Relaxed structures from a DFT study of the reaction O-SiH3* + H2O → O-SiH2(OH)* + H2 (co-reactant's ligand exchange; following O-H* + SiH3(NiPr2) → O-SiH3* + HNiPr2; the grafted Si is bonded to one O of the surface) on amorphous InGaZnO4 with 6.9 OH per nm²

They can include metastable forms and reference structures, such as a clean host or a free molecule. Learned potentials proposed many of the starting structures, and made any amorphous part.

A slab (Ga12H18In12O56SiZn12), relaxed in r2SCAN+rVV10 with the first 49 atoms held:
111
Lattice="10.829 0 0 0.3179 10.7511 0 0 0 27.5" pbc="T T F"
H 6.159 1.301 6.038
H 9.985 6.903 6
O 6.706 1.677 6.732
H 1.831 8.44 6.737
O 10.09 6.826 6.95
O 8.868 9.608 7.05
H 6.772 5.285 7.134
O 2.513 8.651 7.381
H 3.297 10.146 7.561
Zn 3.717 7.121 7.902
Zn 6.086 3.032 8.03
O 6.423 4.947 7.963
O 2.601 5.678 8.016
In 7.698 0.346 8.124
Zn 0.766 6.134 8.088
Ga 9.493 8.29 8.071
O 3.888 10.652 8.162
O 5.386 7.717 8.442
O 4.489 2.702 9.114
O 0.259 7.92 9.051
O 1.716 3.176 9.243
Zn 1.709 9.127 9.236
Ga 4.83 9.322 9.173
O 7.258 2.042 9.269
In 2.622 1.39 9.402
H 9.552 5.044 9.396
O 10.501 5.272 9.447
O 6.345 10.305 9.376
O 8.415 7.617 9.45
In 3.377 4.463 9.578
In 6.727 6.307 9.645
O 9.246 10.389 9.787
O 0.994 0.127 9.881
O 3.435 8.629 10.243
In 5.629 1.426 10.6
O 8.09 4.944 10.619
O 4.987 5.459 10.582
Ga 10.218 0.599 10.681
O 9.913 2.411 10.734
Zn 8.079 2.971 10.749
In 10.23 7.105 10.838
In 7.68 9.351 10.783
In 0.573 3.853 10.89
O 3.678 0.929 11.12
O 2.184 5.177 11.183
Zn 4.381 7.154 11.381
O 6.287 7.765 11.385
O 6.467 2.804 11.964
Zn 2.419 8.977 11.968
O 6.659 0.129 11.935
O 0.583 8.449 11.975
O 1.554 2.367 12.191
O 10.396 5.527 12.214
Zn 5.683 4.586 12.277
O 8.79 8.303 12.328
Ga 8.668 4.974 12.432
O 10.024 0.35 12.524
Ga 2.919 1.22 12.886
O 3.292 7.33 12.903
Ga 10.195 9.344 13.061
O 8.929 3.3 13.209
O 7.154 5.7 13.183
Ga 7.163 7.555 13.152
In 2.319 5.421 13.264
O 2.983 10.106 13.396
In 10.771 2.184 13.515
In 6.558 1.295 13.568
O 4.242 4.587 13.63
O 4.463 1.668 13.875
O 5.975 8.743 13.972
Zn 4.101 8.556 14.156
H 0.836 7.413 14.259
O 1.621 1.375 14.618
O 1.039 4.117 14.565
O 1.291 6.693 14.716
Ga 4.765 3.276 14.767
O 10.692 9.554 14.807
O 8.146 7.794 14.942
Zn 1.726 10.259 14.919
O 7.48 0.09 14.983
O 6.617 2.962 15.013
Ga 8.419 3.367 15.013
Ga 7.053 9.24 15.387
O 9.731 2.118 15.467
O 9.134 4.971 15.523
Ga 0.197 5.458 15.683
Zn 9.23 0.302 15.774
H 5.352 5.49 15.98
O 3.964 8.37 16.116
In 1.58 2.732 16.181
Ga 8.531 6.576 16.237
O 3.723 3.212 16.321
H 3.145 8.776 16.538
H 4.774 8.719 16.583
Zn 10.865 8.645 16.679
O 1.787 9.523 16.748
O 10.265 6.874 16.784
H 4.136 2.691 17.02
O 0.976 4.534 17.148
O 6.325 9.153 17.058
H 1.8 10.361 17.278
Si 5.858 5.534 17.383
O 9.702 10.05 17.42
O 7.197 6.466 17.46
H 6.581 8.302 17.456
O 1.5 1.317 17.665
H 6.157 4.137 17.808
H 8.863 9.836 17.841
H 0.6 4.691 18.018
H 0.804 1.474 18.309
H 4.809 6.093 18.267

A slab (Ga12H18In12O56SiZn12), relaxed in r2SCAN+rVV10 with the first 49 atoms held:
111
Lattice="10.829 0 0 0.3179 10.7511 0 0 0 27.5" pbc="T T F"
H 6.159 1.301 6.038
H 9.985 6.903 6
O 6.706 1.677 6.732
H 1.831 8.44 6.737
O 10.09 6.826 6.95
O 8.868 9.608 7.05
H 6.772 5.285 7.134
O 2.513 8.651 7.381
H 3.297 10.146 7.561
Zn 3.717 7.121 7.902
Zn 6.086 3.032 8.03
O 6.423 4.947 7.963
O 2.601 5.678 8.016
In 7.698 0.346 8.124
Zn 0.766 6.134 8.088
Ga 9.493 8.29 8.071
O 3.888 10.652 8.162
O 5.386 7.717 8.442
O 4.489 2.702 9.114
O 0.259 7.92 9.051
O 1.716 3.176 9.243
Zn 1.709 9.127 9.236
Ga 4.83 9.322 9.173
O 7.258 2.042 9.269
In 2.622 1.39 9.402
H 9.552 5.044 9.396
O 10.501 5.272 9.447
O 6.345 10.305 9.376
O 8.415 7.617 9.45
In 3.377 4.463 9.578
In 6.727 6.307 9.645
O 9.246 10.389 9.787
O 0.994 0.127 9.881
O 3.435 8.629 10.243
In 5.629 1.426 10.6
O 8.09 4.944 10.619
O 4.987 5.459 10.582
Ga 10.218 0.599 10.681
O 9.913 2.411 10.734
Zn 8.079 2.971 10.749
In 10.23 7.105 10.838
In 7.68 9.351 10.783
In 0.573 3.853 10.89
O 3.678 0.929 11.12
O 2.184 5.177 11.183
Zn 4.381 7.154 11.381
O 6.287 7.765 11.385
O 6.467 2.804 11.964
Zn 2.419 8.977 11.968
O 6.668 0.135 11.938
O 0.577 8.443 11.991
O 1.555 2.363 12.181
O 10.392 5.529 12.212
Zn 5.688 4.589 12.275
Ga 8.667 4.974 12.437
O 8.777 8.308 12.357
O 10.028 0.357 12.523
Ga 2.918 1.221 12.887
O 3.289 7.327 12.895
Ga 10.188 9.356 13.062
O 8.916 3.288 13.198
O 7.152 5.703 13.181
Ga 7.147 7.554 13.163
In 2.337 5.404 13.264
O 2.973 10.109 13.395
In 10.773 2.198 13.511
In 6.568 1.317 13.564
O 4.263 4.595 13.634
O 4.465 1.669 13.874
O 5.955 8.756 13.956
H 0.809 7.355 14.126
Zn 4.083 8.554 14.154
O 1.034 4.113 14.541
O 1.624 1.383 14.612
O 1.283 6.713 14.673
Ga 4.757 3.267 14.771
O 10.671 9.575 14.81
Zn 1.714 10.269 14.914
O 7.478 0.113 14.99
O 6.615 2.987 15.025
Ga 8.42 3.387 15.009
O 8.061 7.782 15.019
O 9.159 5.001 15.44
Ga 7.019 9.27 15.372
O 9.729 2.135 15.474
Ga 0.202 5.472 15.645
Zn 9.235 0.313 15.771
H 5.198 5.792 16.134
O 3.902 8.337 16.1
In 1.548 2.725 16.189
O 3.687 3.146 16.288
Ga 8.519 6.543 16.273
H 3.09 8.769 16.518
H 4.707 8.673 16.577
Zn 10.859 8.639 16.657
O 1.774 9.534 16.742
O 10.268 6.87 16.77
O 6.22 9.256 17.017
H 4.02 3.619 17.062
O 1.026 4.578 17.117
H 1.756 10.374 17.272
H 6.124 10.147 17.37
O 9.72 10.062 17.425
Si 5.748 5.797 17.525
O 7.325 6.138 17.546
O 1.306 1.321 17.666
H 8.905 9.807 17.865
H 0.623 4.729 17.977
H 0.446 1.381 18.096
H 5.504 4.412 18.057
H 4.955 6.72 18.368

A slab (Ga12H18In12O56SiZn12), relaxed in r2SCAN+rVV10 with the first 49 atoms held:
111
Lattice="10.829 0 0 0.3179 10.7511 0 0 0 27.5" pbc="T T F"
H 6.159 1.301 6.038
H 9.985 6.903 6
O 6.706 1.677 6.732
H 1.831 8.44 6.737
O 10.09 6.826 6.95
O 8.868 9.608 7.05
H 6.772 5.285 7.134
O 2.513 8.651 7.381
H 3.297 10.146 7.561
Zn 3.717 7.121 7.902
Zn 6.086 3.032 8.03
O 6.423 4.947 7.963
O 2.601 5.678 8.016
In 7.698 0.346 8.124
Zn 0.766 6.134 8.088
Ga 9.493 8.29 8.071
O 3.888 10.652 8.162
O 5.386 7.717 8.442
O 4.489 2.702 9.114
O 0.259 7.92 9.051
O 1.716 3.176 9.243
Zn 1.709 9.127 9.236
Ga 4.83 9.322 9.173
O 7.258 2.042 9.269
In 2.622 1.39 9.402
H 9.552 5.044 9.396
O 10.501 5.272 9.447
O 6.345 10.305 9.376
O 8.415 7.617 9.45
In 3.377 4.463 9.578
In 6.727 6.307 9.645
O 9.246 10.389 9.787
O 0.994 0.127 9.881
O 3.435 8.629 10.243
In 5.629 1.426 10.6
O 8.09 4.944 10.619
O 4.987 5.459 10.582
Ga 10.218 0.599 10.681
O 9.913 2.411 10.734
Zn 8.079 2.971 10.749
In 10.23 7.105 10.838
In 7.68 9.351 10.783
In 0.573 3.853 10.89
O 3.678 0.929 11.12
O 2.184 5.177 11.183
Zn 4.381 7.154 11.381
O 6.287 7.765 11.385
O 6.467 2.804 11.964
Zn 2.419 8.977 11.968
O 6.663 0.133 11.94
O 0.58 8.443 11.99
O 1.555 2.363 12.182
O 10.394 5.528 12.212
Zn 5.695 4.593 12.273
O 8.785 8.309 12.342
Ga 8.669 4.973 12.436
O 10.026 0.355 12.523
Ga 2.915 1.215 12.89
O 3.281 7.321 12.889
Ga 10.192 9.353 13.064
O 8.917 3.292 13.203
O 7.157 5.705 13.181
Ga 7.157 7.557 13.157
In 2.332 5.402 13.262
O 2.992 10.096 13.399
In 10.77 2.195 13.511
In 6.563 1.311 13.569
O 4.273 4.616 13.638
O 4.456 1.67 13.893
O 5.957 8.751 13.954
H 0.811 7.351 14.136
Zn 4.089 8.525 14.158
O 1.017 4.106 14.538
O 1.632 1.374 14.604
O 1.28 6.7 14.676
Ga 4.758 3.275 14.763
O 10.683 9.577 14.81
Zn 1.732 10.259 14.917
O 7.473 0.111 15.001
O 6.611 2.981 15.015
Ga 8.413 3.382 15.014
O 8.098 7.801 14.979
Ga 7.022 9.26 15.37
O 9.726 2.129 15.471
O 9.139 4.993 15.473
Ga 0.19 5.464 15.65
Zn 9.234 0.304 15.776
O 3.928 8.164 16.097
In 1.554 2.718 16.178
O 3.684 3.278 16.291
Ga 8.509 6.563 16.254
H 3.131 8.619 16.506
H 4.73 8.505 16.574
Zn 10.881 8.629 16.651
O 1.826 9.474 16.719
H 3.786 4.063 16.842
O 10.267 6.868 16.763
O 6.209 9.21 17.004
O 1.044 4.576 17.113
H 1.825 10.301 17.263
H 6.097 10.089 17.379
O 9.77 10.065 17.427
O 7.233 6.291 17.476
O 1.341 1.294 17.634
H 8.986 9.81 17.922
H 0.65 4.72 17.978
H 0.475 1.324 18.053
Si 7.051 6.919 18.963
H 5.636 7.285 19.217
H 7.909 8.124 19.177
H 7.454 5.92 19.992

A slab (Ga12H18In12O56SiZn12), relaxed in r2SCAN+rVV10 with the first 49 atoms held:
111
Lattice="10.829 0 0 0.3179 10.7511 0 0 0 27.5" pbc="T T F"
H 6.159 1.301 6.038
H 9.985 6.903 6
O 6.706 1.677 6.732
H 1.832 8.44 6.737
O 10.09 6.826 6.95
O 8.868 9.608 7.05
H 6.772 5.285 7.134
O 2.513 8.651 7.381
H 3.297 10.146 7.561
Zn 3.717 7.121 7.902
Zn 6.086 3.032 8.03
O 6.423 4.947 7.963
O 2.601 5.678 8.016
In 7.698 0.346 8.124
Zn 0.766 6.134 8.088
Ga 9.493 8.29 8.071
O 3.888 10.652 8.162
O 5.386 7.717 8.442
O 4.489 2.702 9.114
O 0.259 7.92 9.051
O 1.716 3.176 9.243
Zn 1.709 9.127 9.236
Ga 4.83 9.322 9.173
O 7.258 2.042 9.269
In 2.622 1.39 9.402
H 9.552 5.044 9.396
O 10.501 5.272 9.447
O 8.415 7.617 9.45
O 6.345 10.305 9.376
In 3.377 4.463 9.578
In 6.727 6.307 9.645
O 9.246 10.39 9.787
O 0.994 0.127 9.881
O 3.435 8.628 10.243
In 5.629 1.426 10.6
O 8.09 4.944 10.619
O 4.987 5.459 10.582
Ga 10.218 0.599 10.681
O 9.913 2.411 10.734
Zn 8.079 2.971 10.749
In 10.23 7.105 10.838
In 7.68 9.351 10.783
In 0.573 3.853 10.89
O 3.678 0.929 11.12
O 2.184 5.177 11.183
Zn 4.381 7.154 11.381
O 6.286 7.765 11.385
O 6.467 2.804 11.964
Zn 2.419 8.978 11.968
O 0.566 8.494 11.891
O 6.606 0.086 11.973
O 1.538 2.351 12.098
O 10.381 5.518 12.206
Zn 5.681 4.58 12.292
O 9.97 0.334 12.523
Ga 8.672 4.934 12.478
O 8.768 8.317 12.475
Ga 2.901 1.185 12.862
O 3.32 7.323 12.909
Ga 7.106 7.539 13.057
Ga 10.291 9.334 13.099
O 7.178 5.721 13.218
O 8.873 3.264 13.282
In 2.324 5.436 13.272
O 3.067 10.097 13.318
In 10.752 2.187 13.422
In 6.604 1.316 13.577
O 4.263 4.603 13.647
O 4.474 1.628 13.852
O 6.048 8.479 14.2
Zn 4.13 8.618 14.154
O 1.643 1.33 14.427
O 1.009 4.088 14.499
Ga 4.71 3.218 14.734
O 1.356 6.631 14.817
O 10.816 9.603 14.85
O 6.584 2.973 14.992
O 7.488 0.099 15.063
Ga 8.448 3.356 15.171
Zn 1.93 10.292 15.179
H 1.899 7.3 15.287
O 9.87 2.126 15.449
O 9.178 5.045 15.404
Ga 6.957 9.302 15.587
Zn 9.297 0.331 15.727
Ga 0.258 5.386 15.709
O 2.953 8.697 15.744
O 8.299 8.069 15.836
In 1.457 2.549 16.069
O 3.607 3.132 16.251
H 5.133 6.607 16.444
Zn 10.304 8.484 16.354
Ga 8.566 6.402 16.506
H 3.508 8.857 16.52
H 3.697 3.887 16.846
O 5.698 9.485 16.886
O 1.472 0.671 17.004
O 10.357 6.694 16.969
H 7.098 2.705 17.096
O 0.969 4.295 17.154
H 5.593 10.395 17.176
O 7.935 3.163 17.264
O 10.075 10.147 17.401
H 0.693 0.409 17.517
H 7.657 4.075 17.541
O 7.274 5.722 17.595
Si 5.687 6.104 17.73
H 0.493 4.357 17.987
H 4.969 4.834 18.063
H 9.428 10.114 18.11
H 5.429 7.068 18.821

A slab (Ga12H16In12O56SiZn12), relaxed in r2SCAN+rVV10 with the first 49 atoms held:
109
Lattice="10.829 0 0 0.3179 10.7511 0 0 0 27.5" pbc="T T F"
H 6.159 1.301 6.038
H 9.985 6.903 6
O 6.706 1.677 6.732
H 1.831 8.44 6.737
O 10.09 6.826 6.95
O 8.868 9.608 7.05
H 6.772 5.285 7.134
O 2.513 8.651 7.381
H 3.297 10.146 7.561
Zn 3.717 7.121 7.902
Zn 6.086 3.032 8.03
O 6.423 4.947 7.963
O 2.601 5.678 8.016
In 7.698 0.346 8.124
Zn 0.766 6.134 8.088
Ga 9.493 8.29 8.071
O 3.888 10.652 8.162
O 5.386 7.717 8.442
O 4.489 2.702 9.114
O 0.259 7.92 9.051
O 1.716 3.176 9.243
Zn 1.709 9.127 9.236
Ga 4.83 9.322 9.173
O 7.258 2.042 9.269
In 2.622 1.39 9.402
H 9.552 5.044 9.396
O 10.501 5.272 9.447
O 6.345 10.305 9.376
O 8.415 7.617 9.45
In 3.377 4.463 9.578
In 6.727 6.307 9.645
O 9.246 10.389 9.787
O 0.994 0.127 9.881
O 3.435 8.629 10.243
In 5.629 1.426 10.6
O 8.09 4.944 10.619
O 4.987 5.459 10.582
Ga 10.218 0.599 10.681
O 9.913 2.411 10.734
Zn 8.079 2.971 10.749
In 10.23 7.105 10.838
In 7.68 9.351 10.783
In 0.573 3.853 10.89
O 3.678 0.929 11.12
O 2.184 5.177 11.183
Zn 4.381 7.154 11.381
O 6.287 7.765 11.385
O 6.467 2.804 11.964
Zn 2.419 8.977 11.968
O 0.561 8.506 11.885
O 6.576 0.074 11.965
O 1.548 2.357 12.118
O 10.393 5.532 12.208
Zn 5.665 4.574 12.287
Ga 8.674 4.974 12.44
O 9.973 0.342 12.523
O 8.761 8.322 12.459
Ga 2.908 1.185 12.873
O 3.305 7.308 12.904
Ga 7.106 7.545 13.083
Ga 10.279 9.338 13.095
O 8.904 3.286 13.193
O 7.176 5.716 13.216
In 2.299 5.423 13.275
O 3.067 10.097 13.33
In 10.765 2.171 13.441
In 6.558 1.291 13.572
O 4.234 4.56 13.62
O 4.467 1.649 13.884
O 6.014 8.478 14.233
Zn 4.099 8.592 14.161
O 1.639 1.321 14.457
O 0.979 4.058 14.526
Ga 4.735 3.248 14.776
O 1.275 6.603 14.783
O 10.821 9.607 14.839
O 7.543 0.051 14.936
O 6.611 2.945 15.029
Ga 8.414 3.351 15.002
H 1.818 7.31 15.207
Zn 1.91 10.284 15.213
O 9.773 2.136 15.455
O 9.129 4.949 15.5
O 8.362 7.931 15.527
Ga 7.093 9.255 15.522
Zn 9.292 0.326 15.737
Ga 0.215 5.356 15.737
O 2.859 8.626 15.693
H 5.225 5.555 15.886
In 1.5 2.562 16.089
O 3.627 3.109 16.282
Zn 10.283 8.421 16.268
Ga 8.492 6.37 16.499
H 3.268 8.426 16.548
O 1.401 0.675 17.008
H 3.78 3.78 16.959
O 10.291 6.664 16.965
O 6.278 9.497 17.14
O 0.974 4.292 17.173
Si 5.5 5.994 17.296
H 5.914 10.381 17.25
O 9.931 10.047 17.362
H 5.326 8.242 17.497
H 0.662 0.431 17.58
O 7.095 5.993 17.552
O 4.765 7.421 17.564
H 0.537 4.371 18.026
H 9.217 9.973 18.002
H 4.848 4.998 18.197

A slab (Ga12H16In12O56SiZn12), relaxed in r2SCAN+rVV10 with the first 49 atoms held:
109
Lattice="10.829 0 0 0.3179 10.7511 0 0 0 27.5" pbc="T T F"
H 6.159 1.301 6.038
H 9.985 6.903 6
O 6.706 1.677 6.732
H 1.831 8.44 6.737
O 10.09 6.826 6.95
O 8.868 9.608 7.05
H 6.772 5.285 7.134
O 2.513 8.651 7.381
H 3.297 10.146 7.561
Zn 3.717 7.121 7.902
Zn 6.086 3.032 8.03
O 6.423 4.947 7.963
O 2.601 5.678 8.016
In 7.698 0.346 8.124
Zn 0.766 6.134 8.088
Ga 9.493 8.29 8.071
O 3.888 10.652 8.162
O 5.386 7.717 8.442
O 4.489 2.702 9.114
O 0.259 7.92 9.051
O 1.716 3.176 9.243
Zn 1.709 9.127 9.236
Ga 4.83 9.322 9.173
O 7.258 2.042 9.269
In 2.622 1.39 9.402
H 9.552 5.044 9.396
O 10.501 5.272 9.447
O 6.345 10.305 9.376
O 8.415 7.617 9.45
In 3.377 4.463 9.578
In 6.727 6.307 9.645
O 9.246 10.389 9.787
O 0.994 0.127 9.881
O 3.435 8.629 10.243
In 5.629 1.426 10.6
O 8.09 4.944 10.619
O 4.987 5.459 10.582
Ga 10.218 0.599 10.681
O 9.913 2.411 10.734
Zn 8.079 2.971 10.749
In 10.23 7.105 10.838
In 7.68 9.351 10.783
In 0.573 3.853 10.89
O 3.678 0.929 11.12
O 2.184 5.177 11.183
Zn 4.381 7.154 11.381
O 6.287 7.765 11.385
O 6.467 2.804 11.964
Zn 2.419 8.977 11.968
O 0.558 8.507 11.888
O 6.561 0.063 11.981
O 1.547 2.366 12.115
O 10.396 5.54 12.211
Zn 5.653 4.548 12.274
Ga 8.678 4.971 12.438
O 9.961 0.335 12.522
O 8.753 8.308 12.48
Ga 2.914 1.21 12.882
O 3.307 7.318 12.905
Ga 7.098 7.519 13.056
Ga 10.274 9.334 13.099
O 8.916 3.296 13.197
O 7.177 5.696 13.219
In 2.311 5.418 13.273
O 3.093 10.108 13.309
In 10.756 2.173 13.431
In 6.511 1.27 13.604
O 4.252 4.594 13.626
O 4.449 1.721 13.902
Zn 4.106 8.629 14.152
O 6.004 8.303 14.281
O 1.604 1.291 14.433
O 0.978 4.049 14.519
Ga 4.763 3.321 14.85
O 1.352 6.579 14.832
O 10.78 9.577 14.854
O 6.637 2.907 15.032
Ga 8.424 3.367 15.007
O 7.774 10.721 14.978
Zn 1.885 10.262 15.196
H 5.255 5.903 15.325
H 1.88 7.265 15.295
O 9.75 2.111 15.445
O 9.143 4.975 15.508
Ga 6.926 9.22 15.619
Zn 9.215 0.305 15.706
Ga 0.244 5.346 15.741
O 2.921 8.673 15.738
O 8.258 7.993 15.921
In 1.48 2.515 16.08
O 5.24 5.271 16.057
O 3.588 3.035 16.298
Zn 10.245 8.455 16.354
H 3.473 8.844 16.516
Ga 8.558 6.331 16.638
O 5.616 9.558 16.83
H 3.666 3.755 16.935
O 1.4 0.635 17.005
O 10.366 6.666 16.982
H 5.553 10.494 17.039
O 0.969 4.25 17.172
O 10.003 10.132 17.385
H 0.607 0.383 17.5
Si 5.71 5.73 17.593
O 7.307 5.713 17.77
H 5.122 7.06 17.862
H 0.523 4.321 18.02
H 9.351 10.089 18.09
H 5.1 4.672 18.435

A slab (Ga12H16In12O56SiZn12), relaxed in r2SCAN+rVV10 with the first 49 atoms held:
109
Lattice="10.829 0 0 0.3179 10.7511 0 0 0 27.5" pbc="T T F"
H 6.159 1.301 6.038
H 9.985 6.903 6
O 6.706 1.677 6.732
H 1.831 8.44 6.737
O 10.09 6.826 6.95
O 8.868 9.608 7.05
H 6.772 5.285 7.134
O 2.513 8.651 7.381
H 3.297 10.146 7.561
Zn 3.717 7.121 7.902
Zn 6.086 3.032 8.03
O 6.423 4.947 7.963
O 2.601 5.678 8.016
In 7.698 0.346 8.124
Zn 0.766 6.134 8.088
Ga 9.493 8.29 8.071
O 3.888 10.652 8.162
O 5.386 7.717 8.442
O 4.489 2.702 9.114
O 0.259 7.92 9.051
O 1.716 3.176 9.243
Zn 1.709 9.127 9.236
Ga 4.83 9.322 9.173
O 7.258 2.042 9.269
In 2.622 1.39 9.402
H 9.552 5.044 9.396
O 10.501 5.272 9.447
O 6.345 10.305 9.376
O 8.415 7.617 9.45
In 3.377 4.463 9.578
In 6.727 6.307 9.645
O 9.246 10.389 9.787
O 0.994 0.127 9.881
O 3.435 8.629 10.243
In 5.629 1.426 10.6
O 8.09 4.944 10.619
O 4.987 5.459 10.582
Ga 10.218 0.599 10.681
O 9.913 2.411 10.734
Zn 8.079 2.971 10.749
In 10.23 7.105 10.838
In 7.68 9.351 10.783
In 0.573 3.853 10.89
O 3.678 0.929 11.12
O 2.184 5.177 11.183
Zn 4.381 7.154 11.381
O 6.287 7.765 11.385
O 6.467 2.804 11.964
Zn 2.419 8.977 11.968
O 0.559 8.51 11.882
O 6.579 0.075 11.961
O 1.55 2.358 12.117
O 10.393 5.532 12.207
Zn 5.668 4.578 12.294
Ga 8.674 4.975 12.441
O 9.974 0.344 12.525
O 8.758 8.322 12.466
Ga 2.904 1.178 12.871
O 3.305 7.307 12.902
Ga 7.1 7.549 13.08
Ga 10.278 9.34 13.095
O 8.901 3.286 13.193
O 7.177 5.722 13.215
In 2.307 5.42 13.277
O 3.064 10.092 13.333
In 10.766 2.18 13.441
In 6.572 1.29 13.568
O 4.262 4.593 13.663
O 4.471 1.636 13.876
O 6.015 8.497 14.217
Zn 4.099 8.582 14.166
O 1.64 1.323 14.456
O 0.979 4.057 14.52
Ga 4.733 3.225 14.767
O 1.273 6.6 14.772
O 10.813 9.602 14.841
O 7.546 0.045 14.935
O 6.61 2.941 15.029
Ga 8.412 3.358 15.004
H 1.809 7.312 15.197
Zn 1.903 10.286 15.21
O 9.77 2.139 15.455
O 9.125 4.963 15.485
Ga 7.067 9.264 15.533
O 8.333 7.944 15.611
Zn 9.292 0.326 15.731
Ga 0.211 5.36 15.727
O 2.846 8.624 15.687
In 1.501 2.563 16.091
O 3.624 3.123 16.27
Zn 10.268 8.427 16.283
Ga 8.491 6.358 16.527
H 3.244 8.413 16.541
H 3.781 3.835 16.908
O 1.411 0.675 17.009
O 10.3 6.663 16.964
O 6.206 9.561 17.118
O 0.962 4.291 17.164
H 5.836 10.445 17.195
O 4.88 7.35 17.379
H 5.325 8.241 17.4
O 9.959 10.066 17.368
H 0.66 0.427 17.563
O 7.177 5.864 17.62
H 4.836 4.921 17.804
H 0.524 4.374 18.016
H 9.255 10.008 18.02
Si 5.665 6.124 18.116
H 5.684 6.309 19.588

A slab (Ga12H16In12O56SiZn12), relaxed in r2SCAN+rVV10 with the first 49 atoms held:
109
Lattice="10.829 0 0 0.3179 10.7511 0 0 0 27.5" pbc="T T F"
H 6.159 1.301 6.038
H 9.985 6.903 6
O 6.706 1.677 6.732
H 1.832 8.44 6.737
O 10.09 6.826 6.95
O 8.868 9.608 7.05
H 6.772 5.285 7.134
O 2.513 8.651 7.381
H 3.297 10.146 7.561
Zn 3.717 7.121 7.902
Zn 6.086 3.032 8.03
O 6.423 4.947 7.963
O 2.601 5.678 8.016
In 7.698 0.346 8.124
Zn 0.766 6.134 8.088
Ga 9.493 8.29 8.071
O 3.888 10.652 8.162
O 5.386 7.717 8.442
O 4.489 2.702 9.114
O 0.259 7.92 9.051
O 1.716 3.176 9.243
Zn 1.709 9.127 9.236
Ga 4.83 9.322 9.173
O 7.258 2.042 9.269
In 2.622 1.39 9.402
H 9.552 5.044 9.396
O 10.501 5.272 9.447
O 8.415 7.617 9.45
O 6.345 10.305 9.376
In 3.377 4.463 9.578
In 6.727 6.307 9.645
O 9.246 10.39 9.787
O 0.994 0.127 9.881
O 3.435 8.628 10.243
In 5.629 1.426 10.6
O 8.09 4.944 10.619
O 4.987 5.459 10.582
Ga 10.218 0.599 10.681
O 9.913 2.411 10.734
Zn 8.079 2.971 10.749
In 10.23 7.105 10.838
In 7.68 9.351 10.783
In 0.573 3.853 10.89
O 3.678 0.929 11.12
O 2.184 5.177 11.183
Zn 4.381 7.154 11.381
O 6.286 7.765 11.385
O 6.467 2.804 11.964
Zn 2.419 8.978 11.968
O 0.56 8.509 11.881
O 6.579 0.075 11.96
O 1.551 2.358 12.116
O 10.393 5.531 12.208
Zn 5.668 4.578 12.295
Ga 8.674 4.974 12.442
O 9.976 0.345 12.525
O 8.759 8.322 12.462
Ga 2.905 1.177 12.87
O 3.306 7.306 12.903
Ga 7.102 7.55 13.082
Ga 10.278 9.34 13.093
O 8.9 3.283 13.193
O 7.177 5.722 13.216
In 2.309 5.419 13.278
O 3.065 10.092 13.333
In 10.768 2.182 13.441
In 6.576 1.291 13.565
O 4.263 4.591 13.666
O 4.474 1.633 13.871
O 6.016 8.5 14.22
Zn 4.1 8.583 14.166
O 1.641 1.322 14.454
O 0.977 4.055 14.518
Ga 4.732 3.22 14.766
O 1.288 6.593 14.787
O 10.819 9.6 14.838
O 7.558 0.047 14.924
O 6.61 2.937 15.031
Ga 8.412 3.354 15.005
H 1.824 7.308 15.21
Zn 1.907 10.283 15.207
O 9.773 2.14 15.456
O 9.126 4.959 15.483
Ga 7.083 9.266 15.524
O 8.343 7.94 15.576
Zn 9.302 0.325 15.727
Ga 0.212 5.357 15.73
O 2.851 8.623 15.69
In 1.497 2.559 16.091
O 3.622 3.112 16.268
Zn 10.276 8.422 16.277
Ga 8.486 6.361 16.508
H 3.259 8.417 16.542
H 3.776 3.83 16.901
O 1.404 0.671 17.007
O 10.292 6.661 16.963
O 6.268 9.571 17.132
O 0.962 4.287 17.166
H 5.936 10.469 17.227
O 4.869 7.414 17.408
H 5.346 8.287 17.427
O 9.963 10.061 17.362
H 0.65 0.422 17.558
O 7.149 5.888 17.582
H 4.793 4.972 17.707
H 0.524 4.368 18.017
H 9.261 10.007 18.018
Si 5.639 6.142 18.083
H 5.651 6.249 19.563
